Relaxed structures: C2/m TaAs2(100) on P-3m1 CaZn2P2(0001)

2 cells of TaAs2(100) on 4 of CaZn2P2(0001), with [010] along [1-100]; the film is strained by +2.9% and +1.8% in the plane and −1.2% along its normal. The learned potential PET-MAD placed the film on the substrate, for up to three pairs of terminations. DFT then relaxed up to 6 Å on each side of the interface, with the rest of the substrate held and the rest of the film rigid, and the same atoms of each slab alone.

The interface (24 As, 16 Ca, 32 P, 12 Ta and 32 Zn atoms), relaxed in r2SCAN+rVV10:
116
Lattice="0 6.9347 0 -8.0074 0 0 0 0 50.4" pbc="T T F"
Zn -6.007 1.157 6.567
Zn -2.003 1.157 6.567
Zn -4.005 4.624 6.567
Zn -0.002 4.624 6.567
P -4.006 2.312 6.923
P -0.003 2.312 6.923
P -6.008 5.779 6.923
P -2.005 5.779 6.923
Ca -4.005 0 8.835
Ca -0.001 0 8.835
Ca -6.006 3.467 8.835
Ca -2.003 3.467 8.835
P -6.006 1.155 10.606
P -2.002 1.155 10.606
P -4.004 4.622 10.606
P 0 4.622 10.606
Zn -4.004 2.312 11.302
Zn 0 2.312 11.302
Zn -6.006 5.779 11.302
Zn -2.002 5.779 11.302
Zn -6.006 1.156 13.11
Zn -2.002 1.156 13.11
Zn -4.004 4.623 13.11
Zn 0 4.623 13.11
P -4.004 2.312 13.815
P 0 2.312 13.815
P -6.006 5.779 13.815
P -2.002 5.779 13.815
Ca -4.004 0 15.601
Ca 0 0 15.601
Ca -6.006 3.467 15.601
Ca -2.002 3.467 15.601
P -6.006 1.156 17.388
P -2.002 1.156 17.388
P -4.004 4.623 17.388
P 0 4.623 17.388
Zn -4.004 2.312 18.093
Zn 0 2.312 18.093
Zn -6.006 5.779 18.093
Zn -2.002 5.779 18.093
Zn -6.006 1.156 19.9
Zn -2.002 1.156 19.9
Zn -4.004 4.623 19.9
Zn 0 4.623 19.9
P -4.004 2.312 20.605
P 0 2.312 20.605
P -6.006 5.779 20.605
P -2.002 5.779 20.605
Ca -4.004 0 22.391
Ca 0 0 22.391
Ca -6.006 3.467 22.391
Ca -2.002 3.467 22.391
P -6.006 1.156 24.178
P -2.002 1.156 24.178
P -4.004 4.623 24.178
P 0 4.623 24.178
Zn -4.004 2.312 24.883
Zn 0 2.312 24.883
Zn -6.006 5.779 24.883
Zn -2.002 5.779 24.883
Zn -6.006 1.156 26.69
Zn -2.002 1.156 26.69
Zn -4.004 4.623 26.69
Zn 0 4.623 26.69
P -8.001 2.31 27.401
P -4.017 2.318 27.382
P -6.009 5.766 27.397
P -1.996 5.781 27.387
Ca -4.036 0.012 29.138
Ca -2.018 3.493 29.136
Ca -6.042 3.465 29.235
Ca -7.945 6.92 29.185
P -1.954 1.153 30.641
P -4.159 4.638 31.003
P -5.853 1.245 31.234
P -0.102 4.649 31.255
Zn -3.798 2.338 31.424
Zn -2.13 5.854 31.412
Zn -0.092 2.208 31.632
Zn -6.013 5.909 31.829
As -3.075 2.779 33.746
As -2.934 6.324 33.672
As -7.832 1.076 33.805
As -7.624 4.557 33.765
Ta -5.045 0.914 33.867
Ta -4.917 4.594 33.989
As -6.203 2.74 35.458
Ta -0.94 2.793 35.458
Ta -0.921 6.281 35.451
As -6.18 6.249 35.587
As -2.995 1.073 35.923
As -3.002 4.557 35.963
As -0.454 1.074 37.483
As -0.452 4.524 37.488
As -5.283 2.791 37.805
As -5.261 6.274 37.847
Ta -2.537 2.8 37.996
Ta -2.521 6.266 37.996
Ta -6.504 1.065 39.456
Ta -6.504 4.532 39.456
As -3.776 1.064 39.559
As -3.776 4.531 39.559
As -0.593 2.796 39.987
As -0.593 6.264 39.987
As -6.029 2.797 41.468
As -6.029 6.265 41.468
As -2.831 1.062 41.86
As -2.831 4.529 41.86
Ta -0.121 1.063 42.045
Ta -0.121 4.53 42.045
Ta -4.151 2.796 43.344
Ta -4.151 6.263 43.344
As -1.437 2.794 43.618
As -1.437 6.261 43.618
As -5.984 1.058 43.886
As -5.984 4.526 43.886

The strained slab of C2/m TaAs2(100) alone (24 As and 12 Ta atoms), relaxed in r2SCAN+rVV10:
36
Lattice="0 6.9347 0 -8.0074 0 0 0 0 24" pbc="T T F"
As -3.183 2.828 6.748
As -3.183 6.296 6.748
As -7.666 1.094 7.053
As -7.666 4.561 7.053
Ta -4.945 1.094 7.406
Ta -4.945 4.561 7.406
Ta -0.971 2.827 8.685
Ta -0.971 6.294 8.685
As -6.297 2.828 8.871
As -6.297 6.295 8.872
As -3.02 1.094 9.225
As -3.02 4.561 9.225
As -0.48 1.093 10.737
As -0.48 4.561 10.737
As -5.298 2.828 11.147
As -5.298 6.295 11.147
Ta -2.55 2.827 11.26
Ta -2.55 6.295 11.26
Ta -6.554 1.095 12.738
Ta -6.554 4.562 12.738
As -3.827 1.093 12.84
As -3.827 4.561 12.84
As -0.643 2.826 13.269
As -0.643 6.293 13.269
As -6.08 2.827 14.75
As -6.08 6.294 14.75
As -2.881 1.091 15.142
As -2.881 4.559 15.142
Ta -0.171 1.092 15.327
Ta -0.171 4.559 15.327
Ta -4.201 2.826 16.626
Ta -4.201 6.293 16.626
As -1.487 2.824 16.9
As -1.487 6.291 16.9
As -6.035 1.088 17.168
As -6.035 4.555 17.168
